Relaxed point defects in Na2SiO3 (Cmc21)

Each is one defect in a periodic cell, named by the atoms that it adds and removes. Nearby atoms may have rearranged, and its site needn't be the most stable one. Unless it was free, the lattice is the bulk crystal's, which may come from another functional.

One interstitial Na atom (Na9O12Si4), relaxed in r2SCAN with the lattice free:
25
Lattice="-0.0231 -6.214 -0.0585 5.3131 9.2947 -4.8709 10.5785 0.0406 0.0238" pbc="T T T"
Na 8.816 8.678 -4.854
O 6.643 7.602 -4.77
O 11.852 4.428 -4.703
O 14.483 7.536 -4.683
Na 14.032 5.233 -4.56
Si 10.547 5.345 -4.589
Na 12.295 8.376 -4.603
Si 5.242 8.37 -4.524
Na 8.16 6.336 -3.599
O 10.401 -0.392 -3.029
O 5.225 2.766 -3
O 6.621 -1.179 -2.546
Na 3.435 1.145 -2.361
O 9.013 1.786 -2.435
O 11.77 1.875 -2.353
O 3.884 -1.198 -2.317
Si 5.272 -2 -2.187
Na 12.265 4.221 -2.224
Na 8.763 -2.189 -2.111
Si 10.417 1.04 -2.15
Na 6.7 1.242 -2.021
O 5.429 -2.519 -0.58
O 10.395 0.52 -0.548
O 3.785 -4.57 -0.075
Na 1.366 -4.18 -0.106
